Relaxed structures from a DFT study of W on Cu's site at the 1/2⟨110⟩ edge dislocation in Cu (Fm-3m)

They can include metastable forms and reference structures, such as a clean host or a free molecule. Learned potentials proposed many of the starting structures, and made any amorphous part.

The defect in the dipole's cell (Cu743W), relaxed in PBEsol with the first 500 atoms held:
744
Lattice="39.2928 0 0 0.0652 24.6673 2.1821 0 0 8.7284" pbc="T T T"
Cu 5.089 1.185 0.643
Cu 7.713 1.241 0.63
Cu 12.999 1.242 0.629
Cu 15.63 1.194 0.639
Cu 10.354 1.254 0.627
Cu 18.799 7.198 0.646
Cu 26.096 0.787 0.714
Cu 28.706 0.751 0.716
Cu 31.32 0.75 0.717
Cu 33.928 0.782 0.716
Cu 23.487 0.863 0.704
Cu 36.534 0.855 0.705
Cu 20.872 0.974 0.684
Cu 39.145 0.963 0.687
Cu 2.47 1.083 0.664
Cu 18.251 1.096 0.66
Cu 4.413 7.314 0.707
Cu 16.393 7.328 0.745
Cu 6.801 7.376 0.841
Cu 14.007 7.36 0.882
Cu 9.194 7.347 0.952
Cu 11.606 7.337 0.968
Cu 11.69 3.262 1.247
Cu 1.09 3.043 1.344
Cu 19.637 3.057 1.338
Cu 3.714 3.163 1.313
Cu 6.355 3.248 1.277
Cu 14.358 3.248 1.267
Cu 17.007 3.177 1.303
Cu 9.016 3.266 1.251
Cu 35.009 8.998 1.342
Cu 27.433 2.8 1.384
Cu 30.016 2.782 1.385
Cu 32.599 2.797 1.386
Cu 35.184 2.846 1.381
Cu 22.25 2.94 1.364
Cu 24.846 2.852 1.379
Cu 37.776 2.931 1.367
Cu 37.483 9.075 1.36
Cu 0.648 9.191 1.385
Cu 3.089 9.328 1.43
Cu 37.361 15.303 1.44
Cu 5.526 9.432 1.498
Cu 15.269 9.433 1.52
Cu 0.508 15.44 1.487
Cu 2.964 15.559 1.514
Cu 5.437 15.64 1.531
Cu 7.921 15.679 1.546
Cu 12.893 15.679 1.548
Cu 10.399 9.442 1.607
Cu 12.832 9.444 1.587
Cu 7.966 9.455 1.571
Cu 10.407 15.689 1.554
Cu 10.356 5.27 1.825
Cu 13.034 5.269 1.841
Cu 4.961 5.233 1.935
Cu 15.742 5.24 1.909
Cu 7.671 5.276 1.856
Cu 21.044 5.02 2.031
Cu 38.989 5.01 2.039
Cu 2.3 5.124 2.001
Cu 18.425 5.138 1.986
Cu 28.745 4.833 2.072
Cu 31.298 4.831 2.073
Cu 23.625 4.925 2.056
Cu 26.189 4.862 2.068
Cu 33.853 4.858 2.071
Cu 36.414 4.918 2.061
Cu 36.209 11.102 2.103
Cu 38.665 11.208 2.132
Cu 1.818 11.341 2.164
Cu 4.266 11.46 2.203
Cu 6.72 11.522 2.248
Cu 36.041 17.319 2.158
Cu 38.456 17.451 2.243
Cu 32.718 23.4 2.246
Cu 35.344 23.451 2.234
Cu 37.963 23.549 2.213
Cu 1.288 23.669 2.191
Cu 19.561 23.681 2.189
Cu 3.9 23.779 2.171
Cu 16.947 23.789 2.17
Cu 6.506 23.856 2.16
Cu 9.114 23.892 2.158
Cu 11.727 23.894 2.159
Cu 14.338 23.862 2.16
Cu 9.175 11.532 2.286
Cu 11.625 11.528 2.291
Cu 14.078 11.518 2.26
Cu 1.626 17.575 2.27
Cu 4.123 17.67 2.273
Cu 6.636 17.729 2.274
Cu 14.188 17.732 2.275
Cu 9.154 17.755 2.276
Cu 11.671 17.755 2.277
Cu 3.779 1.138 2.835
Cu 6.399 1.22 2.817
Cu 14.316 1.224 2.814
Cu 16.941 1.15 2.831
Cu 9.031 1.251 2.81
Cu 11.678 1.251 2.809
Cu 32.547 6.896 2.782
Cu 35.064 6.934 2.784
Cu 37.572 7.008 2.784
Cu 0.765 7.115 2.794
Cu 3.209 7.248 2.841
Cu 30.013 0.746 2.898
Cu 24.791 0.82 2.893
Cu 27.4 0.765 2.898
Cu 32.625 0.761 2.899
Cu 35.231 0.814 2.894
Cu 22.18 0.915 2.877
Cu 37.838 0.906 2.879
Cu 1.16 1.023 2.858
Cu 19.562 1.036 2.854
Cu 17.591 7.269 2.869
Cu 37.408 13.226 2.871
Cu 0.561 13.357 2.907
Cu 3.01 13.484 2.937
Cu 5.608 7.36 2.953
Cu 15.2 7.36 2.996
Cu 5.47 13.57 2.965
Cu 7.936 13.607 2.993
Cu 10.403 13.612 3.007
Cu 12.869 13.604 2.997
Cu 0.148 19.567 3.039
Cu 2.738 19.674 3.008
Cu 5.306 19.753 2.991
Cu 7.864 19.8 2.985
Cu 10.417 19.815 2.985
Cu 12.971 19.803 2.987
Cu 15.529 19.76 2.993
Cu 12.81 7.347 3.118
Cu 7.995 7.365 3.088
Cu 36.807 19.45 3.092
Cu 10.399 7.336 3.155
Cu 7.683 3.263 3.444
Cu 10.353 3.264 3.428
Cu 13.026 3.259 3.437
Cu 20.946 2.996 3.534
Cu 39.077 2.984 3.539
Cu 2.4 3.104 3.512
Cu 18.324 3.12 3.504
Cu 5.032 3.214 3.477
Cu 15.685 3.222 3.467
Cu 33.767 8.975 3.517
Cu 36.248 9.031 3.533
Cu 26.14 2.821 3.565
Cu 28.725 2.787 3.567
Cu 31.308 2.786 3.568
Cu 33.891 2.817 3.567
Cu 23.549 2.892 3.555
Cu 36.479 2.884 3.558
Cu 38.715 9.129 3.553
Cu 1.87 9.259 3.587
Cu 4.307 9.389 3.643
Cu 36.143 15.245 3.589
Cu 38.58 15.371 3.648
Cu 14.05 9.445 3.74
Cu 16.489 9.4 3.664
Cu 6.747 9.452 3.719
Cu 1.733 15.503 3.684
Cu 4.199 15.605 3.705
Cu 6.678 15.664 3.721
Cu 9.164 15.687 3.733
Cu 11.65 15.686 3.735
Cu 14.135 15.665 3.723
Cu 38.032 21.527 3.731
Cu 1.356 21.648 3.703
Cu 3.956 21.751 3.683
Cu 6.545 21.821 3.673
Cu 14.296 21.827 3.674
Cu 16.885 21.76 3.683
Cu 9.128 21.856 3.671
Cu 11.711 21.858 3.672
Cu 9.183 9.448 3.778
Cu 11.615 9.441 3.786
Cu 35.399 21.422 3.766
Cu 9.018 5.274 4.016
Cu 11.693 5.269 4.009
Cu 17.093 5.196 4.133
Cu 6.315 5.265 4.074
Cu 14.385 5.262 4.051
Cu 24.909 4.889 4.246
Cu 35.132 4.884 4.25
Cu 22.338 4.968 4.228
Cu 37.699 4.961 4.234
Cu 0.993 5.065 4.204
Cu 19.741 5.077 4.194
Cu 3.622 5.183 4.154
Cu 27.468 4.844 4.253
Cu 30.021 4.828 4.255
Cu 32.575 4.841 4.255
Cu 34.978 11.068 4.271
Cu 37.438 11.149 4.3
Cu 0.595 11.273 4.329
Cu 5.203 23.822 4.347
Cu 15.642 23.831 4.346
Cu 7.809 23.879 4.34
Cu 10.42 23.897 4.341
Cu 13.033 23.882 4.341
Cu 3.041 11.406 4.365
Cu 5.492 11.499 4.407
Cu 15.305 11.501 4.418
Cu 37.243 17.382 4.391
Cu 0.389 17.517 4.444
Cu 31.399 23.391 4.43
Cu 34.033 23.419 4.424
Cu 36.653 23.495 4.406
Cu 39.272 23.609 4.384
Cu 2.595 23.727 4.363
Cu 18.253 23.739 4.361
Cu 7.948 11.531 4.452
Cu 10.4 11.53 4.475
Cu 12.851 11.526 4.461
Cu 2.872 17.626 4.455
Cu 5.379 17.704 4.455
Cu 7.895 17.745 4.457
Cu 12.93 17.747 4.459
Cu 10.413 17.758 4.459
Cu 20.872 0.974 5.048
Cu 2.47 1.083 5.029
Cu 18.251 1.096 5.024
Cu 5.089 1.185 5.007
Cu 7.713 1.241 4.994
Cu 12.999 1.242 4.993
Cu 15.63 1.194 5.003
Cu 10.354 1.254 4.991
Cu 31.288 6.888 4.963
Cu 33.806 6.911 4.966
Cu 36.32 6.966 4.966
Cu 38.819 7.058 4.969
Cu 1.993 7.179 4.992
Cu 18.799 7.198 5.011
Cu 36.183 13.174 5.033
Cu 26.096 0.787 5.079
Cu 28.706 0.751 5.08
Cu 31.32 0.75 5.081
Cu 33.928 0.782 5.08
Cu 23.487 0.863 5.068
Cu 36.534 0.855 5.07
Cu 39.145 0.963 5.051
Cu 4.413 7.314 5.071
Cu 16.393 7.328 5.109
Cu 38.631 13.289 5.072
Cu 1.784 13.423 5.105
Cu 4.239 13.533 5.133
Cu 6.801 7.376 5.206
Cu 14.007 7.36 5.246
Cu 6.703 13.594 5.162
Cu 9.17 13.612 5.185
Cu 11.636 13.61 5.187
Cu 14.101 13.593 5.167
Cu 38.132 19.508 5.243
Cu 1.447 19.623 5.204
Cu 4.023 19.717 5.18
Cu 6.586 19.781 5.169
Cu 9.141 19.811 5.166
Cu 11.694 19.812 5.167
Cu 14.249 19.785 5.171
Cu 9.194 7.347 5.316
Cu 11.606 7.337 5.332
Cu 35.464 19.403 5.313
Cu 6.355 3.248 5.641
Cu 14.358 3.248 5.632
Cu 9.016 3.266 5.615
Cu 11.69 3.262 5.612
Cu 27.433 2.8 5.749
Cu 35.184 2.846 5.746
Cu 22.25 2.94 5.728
Cu 24.846 2.852 5.743
Cu 37.776 2.931 5.731
Cu 1.09 3.043 5.708
Cu 19.637 3.057 5.702
Cu 3.714 3.163 5.677
Cu 17.007 3.177 5.668
Cu 35.009 8.998 5.707
Cu 37.483 9.075 5.724
Cu 30.016 2.782 5.75
Cu 32.599 2.797 5.75
Cu 0.648 9.191 5.75
Cu 3.089 9.328 5.794
Cu 37.361 15.303 5.804
Cu 5.526 9.432 5.862
Cu 15.269 9.433 5.884
Cu 7.966 9.455 5.936
Cu 0.508 15.44 5.851
Cu 2.964 15.559 5.878
Cu 5.437 15.64 5.896
Cu 7.921 15.679 5.91
Cu 10.407 15.689 5.918
Cu 12.893 15.679 5.912
Cu 36.717 21.469 5.93
Cu 39.343 21.589 5.898
Cu 2.658 21.703 5.874
Cu 5.251 21.791 5.859
Cu 7.837 21.843 5.854
Cu 13.003 21.847 5.855
Cu 15.589 21.798 5.86
Cu 10.42 21.861 5.854
Cu 10.399 9.442 5.971
Cu 12.832 9.444 5.951
Cu 34.075 21.391 5.966
Cu 7.671 5.276 6.22
Cu 10.356 5.27 6.189
Cu 13.034 5.268 6.205
Cu 18.425 5.138 6.35
Cu 4.961 5.233 6.299
Cu 15.742 5.24 6.273
Cu 28.745 4.833 6.436
Cu 31.298 4.831 6.437
Cu 23.625 4.925 6.421
Cu 26.189 4.862 6.432
Cu 33.853 4.858 6.435
Cu 36.414 4.918 6.425
Cu 21.044 5.02 6.395
Cu 38.989 5.01 6.403
Cu 2.3 5.124 6.365
Cu 36.209 11.102 6.468
Cu 38.665 11.208 6.496
Cu 1.818 11.341 6.528
Cu 36.041 17.319 6.522
Cu 3.9 23.779 6.536
Cu 16.947 23.789 6.534
Cu 6.506 23.856 6.524
Cu 9.114 23.892 6.523
Cu 11.727 23.894 6.523
Cu 14.338 23.862 6.525
Cu 4.266 11.46 6.567
Cu 6.72 11.522 6.612
Cu 9.175 11.532 6.65
Cu 14.078 11.518 6.624
Cu 38.456 17.451 6.607
Cu 1.626 17.575 6.634
Cu 4.123 17.67 6.637
Cu 6.636 17.729 6.638
Cu 14.188 17.732 6.639
Cu 9.154 17.755 6.641
Cu 11.671 17.755 6.642
Cu 32.718 23.4 6.61
Cu 35.344 23.451 6.598
Cu 37.963 23.549 6.577
Cu 1.288 23.669 6.555
Cu 19.561 23.681 6.553
Cu 11.625 11.528 6.655
Cu 32.547 6.896 7.146
Cu 35.064 6.934 7.148
Cu 37.572 7.008 7.148
Cu 22.18 0.915 7.241
Cu 37.838 0.906 7.243
Cu 1.16 1.023 7.222
Cu 19.562 1.036 7.218
Cu 3.779 1.138 7.199
Cu 6.399 1.22 7.181
Cu 14.316 1.224 7.178
Cu 16.941 1.15 7.195
Cu 9.031 1.251 7.173
Cu 11.678 1.251 7.173
Cu 0.765 7.115 7.157
Cu 3.209 7.248 7.204
Cu 17.591 7.269 7.233
Cu 37.408 13.226 7.235
Cu 30.013 0.746 7.262
Cu 24.791 0.82 7.256
Cu 27.4 0.765 7.262
Cu 32.625 0.761 7.263
Cu 35.231 0.814 7.258
Cu 5.608 7.36 7.316
Cu 0.561 13.357 7.271
Cu 3.01 13.484 7.302
Cu 5.47 13.57 7.33
Cu 7.864 19.8 7.349
Cu 10.417 19.815 7.349
Cu 15.2 7.36 7.36
Cu 7.936 13.607 7.357
Cu 10.403 13.612 7.371
Cu 12.869 13.604 7.362
Cu 0.148 19.567 7.403
Cu 2.738 19.674 7.372
Cu 5.306 19.753 7.355
Cu 12.971 19.803 7.351
Cu 15.529 19.76 7.357
Cu 10.399 7.336 7.519
Cu 12.809 7.347 7.482
Cu 7.995 7.365 7.452
Cu 36.807 19.45 7.456
Cu 5.032 3.214 7.841
Cu 15.685 3.222 7.83
Cu 7.683 3.263 7.808
Cu 10.353 3.264 7.792
Cu 13.026 3.259 7.801
Cu 26.14 2.821 7.929
Cu 28.725 2.787 7.931
Cu 31.308 2.786 7.932
Cu 33.891 2.817 7.931
Cu 23.549 2.892 7.919
Cu 36.479 2.884 7.921
Cu 20.946 2.996 7.898
Cu 39.077 2.984 7.902
Cu 2.4 3.104 7.875
Cu 18.324 3.12 7.868
Cu 33.767 8.975 7.881
Cu 36.248 9.031 7.896
Cu 38.715 9.129 7.917
Cu 1.87 9.259 7.951
Cu 4.307 9.389 8.007
Cu 16.489 9.4 8.028
Cu 36.143 15.245 7.954
Cu 38.58 15.371 8.013
Cu 1.733 15.503 8.049
Cu 3.956 21.751 8.048
Cu 6.545 21.821 8.037
Cu 14.296 21.827 8.038
Cu 16.885 21.76 8.048
Cu 9.128 21.856 8.036
Cu 11.711 21.858 8.036
Cu 9.183 9.448 8.142
Cu 14.05 9.445 8.104
Cu 6.747 9.452 8.083
Cu 4.199 15.605 8.07
Cu 6.678 15.664 8.086
Cu 9.164 15.687 8.098
Cu 11.65 15.686 8.099
Cu 14.135 15.665 8.088
Cu 35.399 21.422 8.13
Cu 38.032 21.527 8.095
Cu 1.356 21.648 8.067
Cu 11.615 9.441 8.15
Cu 6.315 5.265 8.438
Cu 9.018 5.274 8.38
Cu 11.693 5.269 8.373
Cu 14.385 5.262 8.414
Cu 3.622 5.183 8.518
Cu 17.093 5.196 8.497
Cu 27.468 4.844 8.616
Cu 30.021 4.828 8.618
Cu 32.575 4.841 8.619
Cu 24.909 4.889 8.609
Cu 35.132 4.884 8.613
Cu 22.338 4.968 8.592
Cu 37.699 4.961 8.597
Cu 0.993 5.065 8.568
Cu 19.741 5.077 8.558
Cu 34.978 11.068 8.635
Cu 37.438 11.149 8.663
Cu 0.595 11.273 8.693
Cu 3.041 11.406 8.729
Cu 39.272 23.609 8.749
Cu 2.595 23.727 8.727
Cu 18.253 23.739 8.725
Cu 5.203 23.822 8.711
Cu 15.642 23.831 8.711
Cu 7.809 23.879 8.705
Cu 10.42 23.897 8.706
Cu 13.033 23.882 8.706
Cu 5.492 11.499 8.771
Cu 7.948 11.531 8.816
Cu 10.4 11.53 8.839
Cu 12.851 11.526 8.825
Cu 15.305 11.501 8.782
Cu 37.243 17.382 8.756
Cu 0.389 17.517 8.809
Cu 2.872 17.626 8.82
Cu 5.379 17.704 8.82
Cu 7.895 17.745 8.822
Cu 12.93 17.747 8.823
Cu 10.413 17.758 8.824
Cu 31.399 23.391 8.795
Cu 34.033 23.419 8.789
Cu 36.653 23.495 8.771
Cu 31.288 6.888 9.327
Cu 33.806 6.911 9.329
Cu 36.32 6.966 9.33
Cu 38.819 7.058 9.332
Cu 1.993 7.179 9.356
Cu 36.183 13.174 9.398
Cu 38.631 13.289 9.437
Cu 1.784 13.423 9.47
Cu 4.239 13.533 9.498
Cu 6.703 13.594 9.527
Cu 9.17 13.612 9.549
Cu 14.101 13.593 9.532
Cu 4.023 19.717 9.545
Cu 6.586 19.781 9.534
Cu 9.141 19.811 9.531
Cu 11.694 19.812 9.532
Cu 14.249 19.785 9.536
Cu 11.636 13.61 9.552
Cu 38.132 19.508 9.608
Cu 1.447 19.623 9.568
Cu 35.464 19.403 9.677
Cu 2.658 21.703 10.239
Cu 5.251 21.791 10.224
Cu 7.837 21.843 10.218
Cu 13.003 21.847 10.22
Cu 15.589 21.798 10.224
Cu 10.42 21.861 10.219
Cu 34.075 21.391 10.331
Cu 36.717 21.469 10.295
Cu 39.343 21.589 10.263
Cu 25.07 8.995 1.348
Cu 27.552 8.962 1.33
Cu 30.038 8.953 1.322
Cu 32.525 8.961 1.328
Cu 22.599 9.079 1.367
Cu 20.146 9.205 1.396
Cu 17.707 9.345 1.447
W 25.175 15.227 1.361
Cu 34.932 15.207 1.371
Cu 22.678 15.313 1.435
Cu 20.257 15.451 1.48
Cu 15.365 15.644 1.532
Cu 17.825 15.569 1.511
Cu 28.859 17.31 1.913
Cu 31.265 17.301 1.918
Cu 26.466 17.325 2.012
Cu 33.657 17.271 2.022
Cu 26.347 11.041 2.081
Cu 28.812 11.033 2.053
Cu 31.279 11.03 2.054
Cu 33.745 11.046 2.074
Cu 23.881 11.097 2.111
Cu 21.428 11.218 2.135
Cu 24.038 17.375 2.146
Cu 18.98 11.355 2.17
Cu 16.532 11.467 2.21
Cu 21.633 17.463 2.235
Cu 27.434 23.409 2.247
Cu 30.081 23.394 2.25
Cu 24.803 23.461 2.235
Cu 22.181 23.56 2.213
Cu 19.183 17.587 2.266
Cu 16.695 17.679 2.274
Cu 24.998 6.936 2.786
Cu 27.512 6.898 2.782
Cu 30.03 6.885 2.78
Cu 22.495 7.015 2.788
Cu 20.019 7.128 2.805
Cu 25.142 13.119 2.846
Cu 27.6 13.119 2.785
Cu 30.052 13.115 2.764
Cu 32.505 13.111 2.784
Cu 34.959 13.138 2.828
Cu 22.687 13.234 2.871
Cu 20.24 13.369 2.904
Cu 17.789 13.493 2.935
Cu 15.331 13.571 2.969
Cu 20.693 19.581 3.047
Cu 18.1 19.686 3.012
Cu 23.325 19.49 3.116
Cu 26.042 19.409 3.191
Cu 28.729 19.377 3.226
Cu 31.409 19.372 3.225
Cu 34.109 19.376 3.174
Cu 23.833 9.035 3.54
Cu 26.31 8.978 3.522
Cu 28.795 8.956 3.506
Cu 31.28 8.956 3.506
Cu 26.421 15.202 3.549
Cu 28.853 15.206 3.455
Cu 31.276 15.198 3.463
Cu 33.707 15.191 3.513
Cu 21.37 9.14 3.561
Cu 18.926 9.277 3.6
Cu 23.94 15.261 3.607
Cu 21.499 15.384 3.636
Cu 19.064 15.514 3.683
Cu 16.608 15.612 3.703
Cu 22.099 21.552 3.74
Cu 19.487 21.66 3.705
Cu 24.746 21.439 3.775
Cu 27.408 21.396 3.803
Cu 30.075 21.38 3.812
Cu 32.747 21.38 3.799
Cu 27.651 17.298 4.135
Cu 30.061 17.312 4.087
Cu 32.464 17.286 4.141
Cu 27.578 11.041 4.246
Cu 30.043 11.033 4.231
Cu 32.512 11.035 4.243
Cu 25.251 17.299 4.249
Cu 25.113 11.061 4.288
Cu 22.655 11.159 4.304
Cu 20.205 11.288 4.332
Cu 34.849 17.279 4.274
Cu 17.757 11.418 4.37
Cu 22.848 17.4 4.376
Cu 20.415 17.529 4.439
Cu 26.117 23.433 4.421
Cu 28.756 23.397 4.431
Cu 23.492 23.508 4.406
Cu 20.866 23.625 4.386
Cu 17.942 17.639 4.455
Cu 15.441 17.71 4.457
Cu 26.255 6.914 4.965
Cu 28.771 6.889 4.963
Cu 23.744 6.971 4.967
Cu 21.252 7.068 4.975
Cu 26.373 13.124 4.997
Cu 28.827 13.117 4.951
Cu 31.278 13.111 4.951
Cu 33.73 13.119 4.987
Cu 23.913 13.181 5.039
Cu 21.461 13.298 5.068
Cu 19.014 13.433 5.101
Cu 16.562 13.539 5.135
Cu 19.39 19.637 5.211
Cu 16.811 19.728 5.183
Cu 24.687 19.415 5.329
Cu 22.004 19.522 5.257
Cu 27.395 19.381 5.392
Cu 30.075 19.377 5.414
Cu 32.754 19.369 5.389
Cu 30.059 15.203 5.634
Cu 25.071 8.995 5.716
Cu 27.552 8.965 5.694
Cu 30.038 8.956 5.685
Cu 32.525 8.96 5.692
Cu 22.599 9.083 5.731
Cu 25.179 15.217 5.726
Cu 27.641 15.199 5.669
Cu 32.49 15.191 5.662
Cu 34.925 15.207 5.734
Cu 20.146 9.207 5.759
Cu 17.706 9.343 5.81
Cu 22.715 15.311 5.785
Cu 20.29 15.448 5.844
Cu 15.373 15.644 5.896
Cu 17.839 15.568 5.874
Cu 23.424 21.482 5.934
Cu 20.794 21.598 5.903
Cu 18.183 21.715 5.876
Cu 26.075 21.412 5.964
Cu 28.739 21.384 5.99
Cu 31.413 21.379 5.991
Cu 28.849 17.306 6.278
Cu 31.263 17.302 6.283
Cu 28.814 11.032 6.418
Cu 31.28 11.029 6.415
Cu 33.746 11.045 6.439
Cu 26.347 11.051 6.446
Cu 26.446 17.292 6.36
Cu 33.656 17.27 6.385
Cu 23.882 11.108 6.475
Cu 21.424 11.215 6.499
Cu 18.978 11.353 6.53
Cu 24.054 17.327 6.489
Cu 16.531 11.466 6.575
Cu 21.643 17.457 6.595
Cu 19.187 17.587 6.632
Cu 16.696 17.679 6.637
Cu 27.434 23.409 6.61
Cu 30.077 23.391 6.613
Cu 24.803 23.459 6.6
Cu 22.181 23.56 6.578
Cu 27.512 6.896 7.146
Cu 30.032 6.882 7.142
Cu 27.607 13.113 7.146
Cu 30.058 13.111 7.127
Cu 32.506 13.11 7.147
Cu 24.998 6.933 7.151
Cu 22.495 7.014 7.151
Cu 20.017 7.125 7.167
Cu 25.142 13.142 7.194
Cu 34.959 13.138 7.192
Cu 22.678 13.225 7.228
Cu 20.233 13.364 7.265
Cu 17.787 13.491 7.3
Cu 15.33 13.571 7.332
Cu 20.698 19.575 7.413
Cu 18.099 19.685 7.377
Cu 26.05 19.407 7.535
Cu 34.109 19.376 7.537
Cu 23.344 19.458 7.469
Cu 28.737 19.376 7.589
Cu 31.412 19.372 7.591
Cu 26.416 15.203 7.845
Cu 28.854 15.199 7.828
Cu 31.277 15.197 7.818
Cu 28.8 8.947 7.868
Cu 23.832 9.032 7.901
Cu 26.311 8.975 7.883
Cu 31.282 8.955 7.869
Cu 21.365 9.128 7.923
Cu 23.934 15.249 7.901
Cu 33.707 15.189 7.878
Cu 18.925 9.277 7.964
Cu 21.5 15.374 8.005
Cu 19.064 15.512 8.039
Cu 16.608 15.611 8.068
Cu 24.747 21.434 8.133
Cu 22.11 21.535 8.099
Cu 19.489 21.658 8.068
Cu 27.408 21.395 8.164
Cu 30.076 21.382 8.175
Cu 32.748 21.38 8.163
Cu 30.057 17.308 8.447
Cu 27.648 17.303 8.49
Cu 32.464 17.283 8.506
Cu 27.588 11.02 8.606
Cu 30.048 11.028 8.596
Cu 32.512 11.035 8.608
Cu 25.113 11.058 8.639
Cu 25.251 17.327 8.597
Cu 34.849 17.279 8.638
Cu 22.644 11.135 8.663
Cu 20.201 11.283 8.697
Cu 17.757 11.418 8.735
Cu 22.852 17.38 8.736
Cu 20.87 23.62 8.748
Cu 20.421 17.524 8.802
Cu 17.943 17.637 8.817
Cu 15.442 17.71 8.821
Cu 26.116 23.429 8.787
Cu 28.755 23.397 8.796
Cu 23.492 23.504 8.77
Cu 26.255 6.912 9.329
Cu 28.771 6.887 9.328
Cu 23.744 6.97 9.332
Cu 21.252 7.066 9.34
Cu 26.389 13.094 9.34
Cu 28.836 13.109 9.313
Cu 31.281 13.11 9.316
Cu 23.895 13.146 9.384
Cu 33.731 13.118 9.351
Cu 21.453 13.291 9.43
Cu 19.013 13.433 9.466
Cu 16.561 13.539 9.498
Cu 16.812 19.728 9.548
Cu 22.013 19.516 9.62
Cu 19.393 19.635 9.572
Cu 24.692 19.433 9.691
Cu 27.404 19.397 9.753
Cu 30.07 19.375 9.777
Cu 32.754 19.368 9.753
Cu 27.671 15.201 10.021
Cu 30.089 15.201 9.998
Cu 32.502 15.19 10.027
Cu 18.184 21.714 10.238
Cu 26.076 21.412 10.335
Cu 23.425 21.483 10.299
Cu 20.795 21.6 10.264
Cu 28.746 21.392 10.358
Cu 31.411 21.378 10.354
